Relaxed point defects in PbCa3S4 (Cmmm)

Each is one defect in a periodic cell, named by the atoms that it adds and removes. Nearby atoms may have rearranged, and its site needn't be the most stable one. Unless it was free, the lattice is the bulk crystal's, which may come from another functional.

One S vacancy (Ca18Pb6S23, charge +2), loosely relaxed in r2SCAN+rVV10:
47
Lattice="-5.7568 4.0792 -8.1171 5.7568 4.0792 -8.1171 0 -8.1585 -8.1171" pbc="T T T"
Pb 0.003 -0.005 -24.301
Pb 0.004 -0.073 -20.294
Ca 0.004 4.283 -20.071
S 0.005 -2.033 -18.399
Ca -2.895 -2.056 -18.284
Ca 2.904 -2.056 -18.284
S 0.004 2.141 -18.291
S 0.005 6.2 -18.075
S -2.823 -4.075 -16.233
S 2.831 -4.076 -16.232
S -2.971 -0.072 -16.201
S 2.981 -0.074 -16.202
Pb 0.006 0.063 -16.244
Ca 0.004 4.053 -16.195
Ca -2.706 -2.076 -14.207
S 0.004 -2.129 -14.238
Ca 2.716 -2.079 -14.207
Ca -2.889 2.02 -14.217
Ca 2.898 2.021 -14.217
S 0.004 2.098 -14.222
S 0.004 6.016 -14.206
S -2.829 -4.084 -12.194
Ca 0.004 -4.107 -12.19
S 2.837 -4.086 -12.193
S -2.986 -0.05 -12.21
S 2.997 -0.052 -12.214
Pb 0.004 0.041 -12.17
Ca 0.004 4.049 -12.209
S -2.822 4.057 -12.179
S 2.83 4.056 -12.178
S 0.003 -2.1 -10.211
Ca -2.888 -2.047 -10.159
Ca 2.896 -2.047 -10.159
S 0.005 -6.052 -10.144
Ca -2.837 2.051 -10.132
S 0.004 2.12 -10.144
Ca 2.847 2.051 -10.131
Ca 0.005 -3.96 -8.276
Ca 0.004 4.076 -8.158
S -2.931 -0.013 -8.139
Pb 0.003 -0.006 -8.115
S 2.938 -0.013 -8.14
S 0.005 -2.239 -6.078
Ca -2.872 2.011 -6.098
Ca 2.879 2.011 -6.099
S 0.004 2.13 -6.114
Pb 0.004 0.057 -4.115

One S vacancy (Ca18Pb6S23, charge -2, atomic moments summing to 0.9 μB), loosely relaxed in r2SCAN+rVV10:
47
Lattice="-5.7568 4.0792 -8.1171 5.7568 4.0792 -8.1171 0 -8.1585 -8.1171" pbc="T T T"
Pb -0.023 -0.024 -20.417
S 0.006 5.951 -18.358
S 0.007 2.146 -18.284
S 0.003 -2.267 -18.163
Ca -2.915 -2.125 -18.237
Ca 2.916 -2.122 -18.243
Pb 0.009 -0.036 -16.378
S -2.908 -0.002 -16.28
S 2.935 -0.013 -16.277
Ca 0.003 4.138 -16.26
Ca -2.739 -2.117 -14.257
S 0.006 2.118 -14.255
S 0.006 -2.151 -14.241
Ca 2.752 -2.13 -14.25
Ca -2.875 2.006 -14.24
Ca 2.886 2.004 -14.244
S 0.001 5.938 -14.184
S -2.797 -4.11 -12.188
Ca -0.005 -4.142 -12.228
S 2.786 -4.121 -12.178
Ca -5.751 -0.052 -12.233
S -2.931 -0.049 -12.235
Pb 0.007 0.022 -12.234
S 2.941 -0.049 -12.234
S -2.818 4.031 -12.205
S 2.825 4.031 -12.206
Ca 0.003 4.07 -12.174
S -0.002 -6.049 -10.275
Ca -2.898 -2.072 -10.208
S 0.006 -2.107 -10.241
Ca 2.91 -2.068 -10.207
S 0.007 2.056 -10.187
Ca -2.931 2.043 -10.139
Ca 2.945 2.043 -10.139
Ca 0.013 -4.031 -8.315
S -2.927 -0.047 -8.154
S 2.934 -0.047 -8.154
Pb 0.002 -0.005 -8.114
S -2.78 4.015 -8.133
Ca 0.008 3.976 -8.122
S 2.795 4.016 -8.135
Pb 0.017 -6.559 -6.672
S 0.006 -2.212 -6.166
Ca -2.944 2.049 -6.129
Ca 2.947 2.044 -6.133
S 0.002 2.056 -6.104
Pb 0.004 -0.022 -3.974

One S vacancy (Ca18Pb6S23, charge +1, atomic moments summing to 0.3 μB), loosely relaxed in r2SCAN+rVV10:
47
Lattice="-5.7568 4.0792 -8.1171 5.7568 4.0792 -8.1171 0 -8.1585 -8.1171" pbc="T T T"
Pb 0.004 0.095 -24.218
Pb 0.005 0.046 -20.402
Ca 0.004 4.187 -20.166
Ca -2.877 -2.056 -18.28
S 0.004 -2.061 -18.342
Ca 2.885 -2.056 -18.28
S 0.005 2.131 -18.277
S 0.003 6.122 -18.175
Pb 0.006 0.027 -16.265
S -2.957 -0.051 -16.214
S 2.965 -0.051 -16.215
Ca 0.003 4.083 -16.219
Ca -2.762 -2.072 -14.211
S 0.008 -2.136 -14.222
Ca 2.776 -2.072 -14.211
Ca -2.881 2.023 -14.214
Ca 2.888 2.024 -14.213
S 0.003 2.122 -14.215
S 0.005 6.037 -14.207
S -2.821 -4.091 -12.189
Ca 0.005 -4.102 -12.19
S 2.832 -4.091 -12.187
S -2.961 -0.045 -12.207
Pb 0.004 0.033 -12.175
S 2.97 -0.044 -12.206
S -2.82 4.06 -12.182
Ca 0.004 4.075 -12.189
S 2.827 4.06 -12.182
Ca -2.882 -2.051 -10.159
S 0.004 -2.127 -10.176
Ca 2.89 -2.051 -10.158
S 0.004 -6.047 -10.147
Ca -2.868 2.046 -10.136
Ca 2.876 2.046 -10.137
S 0.004 2.118 -10.146
Ca 0.004 -4.025 -8.21
S -2.93 -0.017 -8.133
Pb 0.004 -0.004 -8.111
S 2.937 -0.017 -8.133
S -2.82 4.074 -8.117
Ca 0.005 4.082 -8.149
S 2.83 4.075 -8.116
S 0.003 -2.213 -6.087
Ca -2.87 2.017 -6.098
Ca 2.878 2.018 -6.098
S 0.005 2.124 -6.107
Pb 0.004 0.016 -4.066

One S vacancy (Ca18Pb6S23, charge -1, atomic moments summing to 0.4 μB), relaxed in r2SCAN+rVV10:
47
Lattice="-5.7568 4.0792 -8.1171 5.7568 4.0792 -8.1171 0 -8.1585 -8.1171" pbc="T T T"
Pb -0.013 0.115 -20.52
Ca 0.004 4.088 -20.269
Ca -2.862 -2.059 -18.277
Ca 2.862 -2.057 -18.284
S 0.007 2.142 -18.278
S 0.005 5.998 -18.305
S 0.001 -2.206 -18.168
Pb 0.006 -0.027 -16.343
S -2.83 -4.077 -16.215
S 2.851 -4.065 -16.216
S -2.93 -0.022 -16.241
S 2.95 -0.032 -16.237
Ca 0.002 4.121 -16.231
Ca -2.801 -2.06 -14.221
S 0.007 -2.117 -14.221
Ca 2.807 -2.067 -14.211
Ca -2.872 2.02 -14.22
Ca 2.881 2.017 -14.22
S 0.004 2.123 -14.205
S 0.005 5.964 -14.163
S -2.817 -4.075 -12.197
Ca -0.002 -4.083 -12.226
S 2.81 -4.081 -12.187
S -2.942 -0.04 -12.21
Pb 0.004 0.021 -12.202
S 2.949 -0.038 -12.205
S -2.821 4.05 -12.178
S 2.828 4.05 -12.18
Ca 0.004 4.09 -12.144
S -0.004 -6.023 -10.278
Ca -2.885 -2.065 -10.169
S 0.004 -2.125 -10.184
Ca 2.894 -2.062 -10.168
Ca -2.92 2.052 -10.122
S 0.01 2.092 -10.132
Ca 2.935 2.053 -10.124
Ca 0.012 -4.087 -8.231
S -2.925 -0.024 -8.129
Pb 0.003 -0.02 -8.11
S 2.932 -0.021 -8.128
Ca 0.01 4.049 -8.093
Pb 0.019 -7.639 -7.686
S 0.003 -2.228 -6.13
Ca -2.905 2.038 -6.092
Ca 2.917 2.04 -6.094
S 0.003 2.092 -6.103
Pb 0.005 -0.029 -3.992

One S vacancy (Ca18Pb6S23, charge -3, atomic moments summing to 0.4 μB), loosely relaxed in r2SCAN+rVV10:
47
Lattice="-5.7568 4.0792 -8.1171 5.7568 4.0792 -8.1171 0 -8.1585 -8.1171" pbc="T T T"
Pb 0.006 0.027 -20.457
S 0.005 5.942 -18.364
S 0.007 2.15 -18.275
S 0.003 -2.287 -18.163
Ca -2.913 -2.127 -18.224
Ca 2.923 -2.128 -18.223
Pb 0.005 -0.056 -16.388
S -2.893 0.032 -16.315
S 2.901 0.03 -16.316
Ca 0.004 4.138 -16.267
Ca -2.758 -2.153 -14.267
Ca 2.767 -2.152 -14.27
Ca 2.884 1.998 -14.253
S 0.005 2.119 -14.26
S 0.003 -2.181 -14.243
Ca -2.874 2.001 -14.249
S 0.003 5.942 -14.203
Pb 0.008 -0.003 -12.25
Ca 0.003 -4.16 -12.215
S 2.759 -4.15 -12.168
S -2.753 -4.15 -12.161
S -2.913 -0.021 -12.222
S 2.921 -0.017 -12.223
S -2.82 4.031 -12.212
S 2.825 4.032 -12.213
Ca 0.001 4.081 -12.185
S 0.006 -6.067 -10.23
Ca -2.896 -2.072 -10.225
S 0.007 -2.114 -10.239
Ca 2.911 -2.07 -10.233
Ca -2.927 2.032 -10.154
S 0.002 2.05 -10.21
Ca 2.937 2.03 -10.153
Ca 0.002 -4.052 -8.283
S -2.926 -0.045 -8.154
S 2.935 -0.048 -8.156
S -2.76 3.979 -8.162
S 2.767 3.978 -8.159
Pb 0.004 -0.013 -8.122
Ca 0.003 3.957 -8.127
Pb 0.004 -6.346 -6.449
S 0.005 -2.175 -6.163
S 0.004 2.038 -6.101
Ca -2.95 2.062 -6.133
Ca 2.958 2.056 -6.134
Ca 0.002 -4.154 -4.139
Pb 0.004 -0.022 -3.957

One Ca vacancy (Ca17Pb6S24, charge -2), relaxed in r2SCAN+rVV10:
47
Lattice="-5.7568 4.0792 -8.1171 5.7568 4.0792 -8.1171 0 -8.1585 -8.1171" pbc="T T T"
Pb 0.093 0.068 -20.339
S -0.007 -2.138 -18.259
S 0.013 2.136 -18.276
S -0.013 6.028 -18.271
Ca 2.881 -2.06 -18.227
Ca -2.871 -2.018 -18.212
S -2.932 0.125 -16.344
Ca 0.006 4.08 -16.251
Pb -5.656 -4.016 -16.18
Ca -0.037 -4.047 -16.204
Pb -0.086 -0.069 -16.196
S 2.947 0.02 -16.241
S 0.099 -2.128 -14.209
Ca 2.881 -2.039 -14.212
S 5.663 -1.948 -14.209
Ca -2.876 1.988 -14.218
Ca 2.877 2.025 -14.219
S -0.005 2.141 -14.214
S 0.012 6.019 -14.208
S 2.817 -4.095 -12.18
Ca -0.037 -4.046 -12.21
Pb -0.097 -0.06 -12.238
Ca -5.711 -0.031 -12.211
S 2.95 0.031 -12.181
S -2.82 4.099 -12.2
Ca -0.001 4.08 -12.17
S 2.824 4.061 -12.183
S -2.819 -4.201 -12.073
S -2.929 0.083 -12.108
Ca -2.88 -2.059 -10.208
S -0.014 -2.125 -10.16
Ca 2.882 -2.017 -10.192
Ca -2.877 2.038 -10.153
S 0.02 -6.033 -10.142
Ca 2.881 2.038 -10.149
S 0.018 2.134 -10.147
S -2.821 3.995 -8.197
Ca 0.042 -4.112 -8.092
S -2.931 -0.017 -8.099
Pb -0.004 0.011 -8.145
S 2.94 0.017 -8.117
S 2.815 4.048 -8.123
S 0.005 -2.125 -6.095
Ca -2.875 2.093 -6.081
S 0.001 2.123 -6.089
Ca 2.886 2.054 -6.083
Pb 0.011 -0.011 -4.039

One Pb vacancy (Ca18Pb5S24, charge -2), relaxed in r2SCAN+rVV10:
47
Lattice="-5.7568 4.0792 -8.1171 5.7568 4.0792 -8.1171 0 -8.1585 -8.1171" pbc="T T T"
Pb 0.001 -0.005 -20.432
S 0.002 -2.118 -18.27
S 0.003 6.013 -18.293
Ca -2.924 -2.087 -18.234
Ca 2.926 -2.087 -18.235
S 0.001 2.136 -18.245
Pb 0.002 -0.017 -16.267
S -2.931 0.011 -16.242
S 2.937 0.01 -16.243
Ca 0.002 4.155 -16.24
Ca -2.93 -2.085 -14.249
S 0.001 -2.12 -14.203
Ca 2.935 -2.085 -14.249
Ca -2.883 2.038 -14.202
Ca 2.885 2.038 -14.202
S 0.002 2.133 -14.217
S 0.002 6.014 -14.183
S -2.821 -4.079 -12.176
Ca 0.002 -4.103 -12.184
S 2.825 -4.077 -12.176
S -2.921 -0.001 -12.18
Pb 0.002 0 -12.182
S 2.926 0.001 -12.18
S -2.821 4.077 -12.189
Ca 0.002 4.1 -12.179
S 2.825 4.078 -12.189
S 0.002 -6.015 -10.181
Ca -2.884 -2.043 -10.16
Ca 2.886 -2.042 -10.162
S 0.004 2.117 -10.163
S 0.001 -2.133 -10.148
Ca -2.929 2.085 -10.113
Ca 2.935 2.086 -10.112
Ca 0.002 -4.155 -8.126
S -2.932 -0.013 -8.121
Pb 0.002 0.018 -8.095
S 2.936 -0.013 -8.121
S -2.791 4.08 -8.124
Ca 0.002 4.076 -8.123
S 2.794 4.081 -8.122
S 0.002 -6.015 -6.073
S 0.002 -2.138 -6.119
Ca -2.923 2.086 -6.13
S 0.003 2.116 -6.092
Ca 2.927 2.086 -6.131
Ca 0.002 -4.082 -4.065
Pb 0.002 0.006 -3.93

One interstitial S atom (Ca18Pb6S25, charge -2), loosely relaxed in r2SCAN+rVV10:
49
Lattice="-5.7568 4.0792 -8.1171 5.7568 4.0792 -8.1171 0 -8.1585 -8.1171" pbc="T T T"
Pb 0.046 0.002 -20.205
Ca 2.886 -2.094 -18.37
S 0.012 -2.176 -18.273
Ca -2.858 -2.065 -18.199
S 0.091 2.147 -18.248
S 3.124 0.066 -16.929
Ca -0.044 4.124 -16.283
Pb -5.736 -4.077 -16.218
S -2.976 -0.064 -16.178
Pb 0.278 0.008 -16.16
Ca 2.914 2.348 -14.322
S -0.173 -2.336 -14.162
Ca -2.911 -2.035 -14.214
S 5.717 -1.952 -14.175
S 2.032 -0.016 -14.234
Ca -2.905 2.034 -14.21
S -0.157 2.335 -14.245
S -0.01 6.058 -14.195
Ca 2.926 -2.365 -14.069
S -2.873 -4.114 -12.327
Pb 0.278 -0.011 -12.297
Ca 5.726 0.021 -12.16
S -2.973 0.069 -12.243
Ca -0.015 4.084 -12.18
S 2.813 4.096 -12.204
S 2.797 -4.199 -12.062
Ca -0.054 -4.122 -12.122
S -2.839 4.095 -12.146
S 3.124 -0.056 -11.521
Ca -2.811 -1.913 -10.337
S 0.034 -6.111 -10.16
S 0.094 -2.132 -10.171
Ca -2.852 2.06 -10.209
S -5.719 2.025 -10.129
S 0.013 2.172 -10.134
Ca 2.944 -2.151 -9.967
Ca 2.886 2.088 -10.044
Pb 0.039 -0.002 -8.212
S -2.954 0.108 -8.224
S -2.84 4.057 -8.151
Ca -0.039 -4.094 -8.14
Ca -0.016 4.07 -8.108
S 2.813 4.061 -8.087
S 2.893 0.034 -7.984
S -0.039 -2.127 -6.121
Ca -2.893 2.067 -6.145
S -0.011 2.096 -6.093
Ca 2.862 2.005 -6.033
Pb 0.021 -0.008 -4.078

One interstitial Ca atom (Ca19Pb6S24, charge +2), loosely relaxed in r2SCAN+rVV10:
49
Lattice="-5.7568 4.0792 -8.1171 5.7568 4.0792 -8.1171 0 -8.1585 -8.1171" pbc="T T T"
Pb 0.072 -0.048 -20.397
Ca -2.914 -2.091 -18.296
S -0.023 -2.135 -18.286
S -0.064 2.132 -18.313
S -0.005 6.027 -18.294
Ca 2.892 -2.041 -18.244
Pb -0.296 0.011 -16.698
S -2.942 0.005 -16.282
Ca 0.013 4.117 -16.267
S -2.807 -4.063 -16.23
S 2.989 -0.012 -16.179
S -0.005 -2.278 -14.189
Ca 3.131 -2.347 -14.212
Ca -2.829 -2.072 -14.191
S -5.652 -1.961 -14.214
Ca 1.216 -0.004 -14.208
Ca -2.829 2.07 -14.226
S -0.001 2.275 -14.229
Ca 3.126 2.342 -14.207
S 0.016 6.035 -14.224
S 2.991 0.007 -12.239
S -2.804 4.061 -12.188
Ca 0.016 4.097 -12.187
S -2.81 -4.074 -12.136
Ca 0.012 -4.118 -12.15
S 2.846 -4.132 -12.146
S -2.944 -0.007 -12.131
S 2.84 4.135 -12.145
Pb -0.295 -0.01 -11.719
Ca 2.819 -2.004 -10.205
Ca 2.891 2.036 -10.174
S -0.002 -6.028 -10.122
Ca -2.938 -2.078 -10.092
S -0.066 -2.134 -10.104
Ca -2.914 2.09 -10.119
S -0.021 2.135 -10.13
S 2.949 -0.007 -8.161
S -2.91 0.053 -8.151
Pb -5.71 4.041 -8.161
S 2.838 4.019 -8.156
Ca 0.012 -4.092 -8.101
Ca 0.014 4.059 -8.112
Pb 0.073 0.045 -8.02
S 0.102 -2.118 -6.084
Ca 2.893 1.995 -6.103
Ca -2.863 2.084 -6.079
S 0.017 2.121 -6.076
Ca 0.012 -4.067 -4.081
Pb 0.049 0.038 -4.021

One interstitial Ca atom (Ca19Pb6S24, charge +1, atomic moments summing to 0.5 μB), loosely relaxed in r2SCAN+rVV10:
49
Lattice="-5.7568 4.0792 -8.1171 5.7568 4.0792 -8.1171 0 -8.1585 -8.1171" pbc="T T T"
Pb 0.066 -0.039 -20.398
Ca -2.899 -2.089 -18.296
S -0.002 -2.104 -18.279
S -0.029 2.132 -18.314
Ca 2.9 -2.036 -18.242
Pb -0.212 0.028 -16.648
S -2.923 -0.018 -16.281
Ca 0.009 4.154 -16.309
Ca 0.032 -4.081 -16.224
S 2.9 -0.003 -16.089
Ca -2.835 2.064 -14.25
S -0.009 2.349 -14.293
S 0.005 -2.325 -14.2
Ca 3.079 -2.292 -14.216
Ca -2.819 -2.07 -14.205
S -5.677 -1.999 -14.213
Ca 3.083 2.299 -14.23
S 0.025 6.056 -14.237
Ca 1.029 0.017 -13.947
S -3.047 -0.007 -12.271
Ca 0.03 -4.162 -12.163
S 2.867 -4.147 -12.169
S 3.019 0.006 -12.211
S -2.787 4.068 -12.2
Ca 0.036 4.127 -12.217
S 2.863 4.15 -12.174
S -2.799 -4.074 -12.131
Pb -0.476 -0.024 -11.411
Ca 2.828 -2.038 -10.208
S -5.734 1.962 -10.209
Ca -2.86 2.064 -10.15
Ca 2.904 2.061 -10.192
S -0.002 -6.067 -10.125
S 0.028 -2.363 -10.069
Ca -2.88 -2.047 -10.1
S 0.084 2.331 -10.134
S 2.941 0 -8.184
Pb -5.702 4.038 -8.171
S 2.87 4.041 -8.151
Ca -0.003 -4.152 -8.067
Pb 0.038 0.043 -8.103
S -2.928 0.063 -8.133
S -2.793 4.086 -8.132
S 0.071 -2.095 -6.124
Ca 2.901 1.997 -6.122
Ca -2.85 2.088 -6.092
S 0.029 2.086 -6.11
Ca -0.002 -4.062 -4.108
Pb 0.058 0.02 -4.056

One interstitial Pb atom (Ca18Pb7S24, charge +4), relaxed in r2SCAN+rVV10:
49
Lattice="-5.7568 4.0792 -8.1171 5.7568 4.0792 -8.1171 0 -8.1585 -8.1171" pbc="T T T"
Pb 0.106 -0.088 -20.456
S -0.063 2.124 -18.384
Ca -2.905 -2.116 -18.288
S 0.009 -2.13 -18.284
Ca 2.921 -2.066 -18.253
Pb -0.339 0.023 -16.815
S -2.915 0.012 -16.274
Ca 0.045 4.116 -16.348
S -2.772 -4.04 -16.205
S 2.967 -0.013 -16.107
Ca 3.186 -2.392 -14.188
S 0.044 -2.246 -14.158
Ca -2.84 -2.056 -14.189
S -5.633 -1.983 -14.21
Pb 1.16 -0.007 -14.244
Ca -2.822 2.079 -14.222
S 0.121 2.26 -14.227
Ca 3.191 2.403 -14.215
S 0.039 5.951 -14.24
S 2.944 0.012 -12.342
S -2.758 4.051 -12.191
Ca 0.051 -4.152 -12.078
S 2.885 -4.138 -12.115
S -2.779 -4.049 -12.133
S -2.925 0.005 -12.144
Ca 0.055 4.102 -12.142
S 2.868 4.143 -12.141
Pb -0.324 -0.02 -11.613
Ca 2.799 -2.022 -10.195
S 5.744 1.953 -10.212
Ca 2.909 2.068 -10.163
S 0.007 -6.045 -10.071
Ca -2.947 -2.049 -10.111
Ca -2.906 2.114 -10.121
S 0.009 2.141 -10.116
S -0.066 -2.151 -10.048
S 2.984 -0.023 -8.183
S -2.885 0.058 -8.184
Pb -5.683 4.018 -8.158
S 2.877 4.03 -8.15
Ca 0.052 -4.108 -8.054
Ca 0.052 4.051 -8.128
Pb 0.102 0.074 -7.981
S 0.139 -2.108 -6.088
Ca 2.924 1.981 -6.097
Ca -2.827 2.087 -6.087
S 0.054 2.181 -6.064
Ca 0.045 -4.05 -4.123
Pb 0.075 0.047 -4.022

One interstitial Pb atom (Ca18Pb7S24, charge +2), loosely relaxed in r2SCAN+rVV10:
49
Lattice="-5.7568 4.0792 -8.1171 5.7568 4.0792 -8.1171 0 -8.1585 -8.1171" pbc="T T T"
Pb 0.093 -0.037 -20.412
S 0 -2.15 -18.286
Ca -2.897 -2.092 -18.3
Ca 2.929 -2.063 -18.263
S 0.002 2.14 -18.309
Pb -0.294 0.002 -16.748
S -2.916 0.005 -16.276
S 3.071 -0.04 -16.276
Ca 0.039 4.144 -16.279
S -2.799 -4.072 -16.24
S -0.059 -2.351 -14.186
Ca 3.142 -2.308 -14.21
Ca -2.832 -2.089 -14.193
S -5.643 -1.955 -14.205
Pb 1.191 0.011 -14.21
Ca -2.835 2.086 -14.218
Ca 3.151 2.313 -14.206
S -0.076 2.355 -14.235
S 0.043 6.055 -14.224
Ca -5.703 0.02 -12.186
S -2.8 4.069 -12.173
Ca 0.023 4.118 -12.192
S 2.847 4.119 -12.159
S -2.788 -4.089 -12.145
Ca 0.041 -4.142 -12.137
S 2.873 -4.115 -12.145
S -2.914 -0.01 -12.137
S 3.07 0.034 -12.143
Pb -0.288 -0.01 -11.674
Ca 2.864 -1.996 -10.192
S -5.725 1.967 -10.174
Ca 2.928 2.058 -10.153
S 0.033 -6.046 -10.128
Ca -2.895 -2.085 -10.107
S 0.002 -2.144 -10.104
Ca -2.894 2.087 -10.117
S 0.005 2.145 -10.132
S -2.884 0.033 -8.153
S 2.965 0.006 -8.153
Pb -5.695 4.045 -8.157
Ca 0.051 -4.107 -8.111
Ca 0.025 4.039 -8.113
S 2.846 4.035 -8.138
Pb 0.095 0.043 -8.007
S 0.117 -2.134 -6.094
Ca 2.92 2.002 -6.094
Ca -2.84 2.074 -6.087
S 0.041 2.108 -6.076
Pb 0.068 0.034 -4.024

One interstitial Pb atom (Ca18Pb7S24, charge +3, atomic moments summing to 0.7 μB), loosely relaxed in r2SCAN+rVV10:
49
Lattice="-5.7568 4.0792 -8.1171 5.7568 4.0792 -8.1171 0 -8.1585 -8.1171" pbc="T T T"
Pb 0.1 -0.066 -20.433
S -0.029 2.144 -18.352
Ca -2.899 -2.101 -18.293
S 0.006 -2.146 -18.285
Ca 2.925 -2.065 -18.255
S 0.011 6.036 -18.316
Pb -0.315 0.018 -16.789
S -2.92 0.008 -16.272
Ca 0.044 4.141 -16.315
S -2.783 -4.057 -16.225
S 3.01 -0.021 -16.178
Ca 3.169 -2.354 -14.199
S -0.006 -2.311 -14.168
Ca -2.835 -2.077 -14.192
S -5.634 -1.973 -14.206
Pb 1.16 -0.005 -14.216
Ca -2.824 2.082 -14.223
S 0.028 2.312 -14.24
Ca 3.165 2.355 -14.215
S 0.043 6.005 -14.229
Ca -5.711 0.031 -12.223
S 3.006 0.02 -12.247
S -2.777 4.06 -12.187
Ca 0.041 4.112 -12.168
S 2.859 4.13 -12.153
Ca 0.045 -4.153 -12.108
S -2.783 -4.07 -12.134
S 2.877 -4.125 -12.13
S -2.921 -0.003 -12.144
Pb -0.313 -0.017 -11.627
Ca 2.833 -2.011 -10.193
Ca 2.922 2.064 -10.161
S 0.019 -6.041 -10.095
S -0.03 -2.156 -10.073
Ca -2.92 -2.067 -10.108
Ca -2.9 2.101 -10.122
S 0.01 2.147 -10.125
S -2.882 0.048 -8.168
S 2.977 -0.008 -8.168
Pb -5.691 4.03 -8.156
Ca 0.046 -4.11 -8.075
Ca 0.04 4.043 -8.121
S 2.859 4.033 -8.147
Pb 0.1 0.058 -7.997
S 0.128 -2.109 -6.093
Ca 2.926 1.995 -6.097
Ca -2.834 2.085 -6.085
S 0.048 2.137 -6.073
Pb 0.069 0.041 -4.02

One interstitial Pb atom (Ca18Pb7S24, charge +1, atomic moments summing to 0.6 μB), loosely relaxed in r2SCAN+rVV10:
49
Lattice="-5.7568 4.0792 -8.1171 5.7568 4.0792 -8.1171 0 -8.1585 -8.1171" pbc="T T T"
Pb 0.119 -0.013 -20.435
Ca -2.887 -2.137 -18.252
S 0.116 2.385 -18.334
S 0.101 -2.336 -18.25
Ca 2.936 -2.089 -18.227
Pb -0.584 0.039 -17.233
S 3.133 0 -16.334
S 2.873 -4.104 -16.182
Ca 0.054 4.174 -16.236
S -3.014 -0.012 -16.12
Pb 0.884 -0.039 -14.837
Ca -2.822 -2.09 -14.151
S -5.689 -1.965 -14.166
Ca -2.832 2.082 -14.184
Ca 3.029 2.18 -14.156
S -0.046 2.375 -14.188
S 0.06 6.07 -14.164
S -0.054 -2.43 -14.088
Ca 3.036 -2.193 -14.11
S -2.869 0.018 -12.154
S 2.997 0.031 -12.174
Ca 0.049 4.083 -12.157
Ca 0.05 -4.174 -12.076
S -2.788 -4.106 -12.122
S 2.884 -4.119 -12.098
S -2.786 4.073 -12.147
S 2.882 4.093 -12.143
Pb -0.062 -0.001 -11.873
Ca 2.878 -1.945 -10.173
S 0.049 -6.069 -10.086
S 0.054 -2.117 -10.118
Ca -2.838 -2.01 -10.128
S -5.712 1.996 -10.139
Ca -2.854 2.052 -10.118
S 0.037 2.102 -10.122
Ca 2.939 2.06 -10.124
Ca 0.051 -4.084 -8.091
S -2.871 0.03 -8.093
S 2.98 0.021 -8.119
Ca 0.047 3.997 -8.063
Pb -5.705 4.056 -8.12
S -2.784 4.058 -8.09
Pb 0.064 0.021 -8.032
S 0.069 -2.096 -6.089
Ca -2.813 2.048 -6.053
Ca 2.929 2.017 -6.054
S 0.06 2.08 -6.04
Ca 0.052 -3.988 -4.096
Pb 0.058 0.005 -4.022

S in place of one Ca atom (Ca17Pb6S25, charge +2), loosely relaxed in r2SCAN+rVV10:
48
Lattice="-5.7568 4.0792 -8.1171 5.7568 4.0792 -8.1171 0 -8.1585 -8.1171" pbc="T T T"
S 0.007 1.999 -22.263
Pb 0.001 0.061 -20.318
Ca 0 4.078 -20.29
Ca -2.945 -2.027 -18.291
Ca 2.947 -2.035 -18.286
S 0.001 2.122 -18.291
S -0.003 6.052 -18.235
S -0.001 -2.424 -18.08
Ca -0.001 4.055 -16.258
S -2.936 -0.035 -16.237
S 2.935 -0.037 -16.238
Pb -0.001 0.056 -16.173
S 0 6.083 -14.278
Ca -2.848 -2.023 -14.176
Ca 2.855 -2.025 -14.18
Ca -2.881 2.023 -14.222
Ca 2.88 2.023 -14.222
S 0 2.083 -14.24
S 0.001 -1.957 -14.05
Ca -0.005 4.092 -12.34
S -2.831 -4.098 -12.194
Ca 0 -4.102 -12.222
S 2.832 -4.094 -12.196
S -2.937 -0.004 -12.179
S 2.941 -0.002 -12.179
S -2.801 4.07 -12.17
S 2.791 4.066 -12.166
Pb 0.005 -0.08 -12.129
S 0 -2.18 -10.159
Ca -2.948 2.011 -10.173
Ca 2.938 2.014 -10.168
S 0.002 -6.077 -10.118
Ca -2.873 -2.058 -10.148
Ca 2.874 -2.057 -10.147
S -0.02 2.435 -9.961
S -0.024 4.078 -8.67
Pb -5.752 4.027 -8.175
S -3.006 4.08 -8.162
S 3.033 4.077 -8.158
Ca 0 -4.1 -8.119
Pb 0 -0.058 -8.051
S -2.931 -0.002 -8.129
S 2.93 -0.004 -8.131
S -0.002 -2.132 -6.119
Ca -2.846 2.013 -6.095
Ca 2.845 2.017 -6.1
S -0.001 2.093 -6.115
Pb -0.002 0.053 -4.147

S in place of one Ca atom (Ca17Pb6S25, charge -2), loosely relaxed in r2SCAN+rVV10:
48
Lattice="-5.7568 4.0792 -8.1171 5.7568 4.0792 -8.1171 0 -8.1585 -8.1171" pbc="T T T"
Pb 0.109 -0.068 -20.208
S 0.023 2.15 -18.263
S 0.038 -2.216 -18.193
Ca -2.841 -2.035 -18.199
S 0.023 6.049 -18.242
Ca 2.943 -2.129 -18.148
S -2.92 0.136 -16.36
Ca 0.033 4.088 -16.253
Pb -5.584 -4.059 -16.177
Pb -0.078 -0.064 -16.195
S 2.948 0.009 -16.23
S 5.322 -1.643 -14.528
S -0.039 -2.151 -14.217
Ca 2.68 -2.07 -14.174
Ca -2.845 2.008 -14.225
Ca 2.919 2.02 -14.221
S 0.026 2.157 -14.24
S 0.032 6.003 -14.19
S -4.399 -2.393 -13.752
Ca -5.625 -0.103 -12.285
Pb -0.07 -0.004 -12.267
Ca -0.038 -4.076 -12.21
S 2.795 -4.084 -12.183
S 2.988 0.034 -12.174
S -2.785 4.114 -12.199
Ca 0.032 4.055 -12.162
S 2.853 4.055 -12.178
S -2.855 0.177 -12.076
S -2.775 -4.298 -11.966
S -0.012 -2.05 -10.256
Ca -2.893 -2.039 -10.249
Ca 2.922 -1.992 -10.204
S 0.057 2.113 -10.158
S 0.073 -6.045 -10.15
Ca 2.915 2.035 -10.149
Ca -2.844 2.052 -10.146
Ca 0.068 -3.916 -8.288
S -2.776 3.958 -8.231
S -2.906 -0.02 -8.102
Pb 0.009 0.034 -8.141
S 2.963 0.02 -8.119
S 2.822 4.01 -8.083
Ca -0.022 4.056 -8.073
S 0.05 -2.102 -6.108
Ca 2.906 2.043 -6.073
Ca -2.866 2.093 -6.066
S 0.01 2.096 -6.077
Pb 0.041 -0.02 -4.037
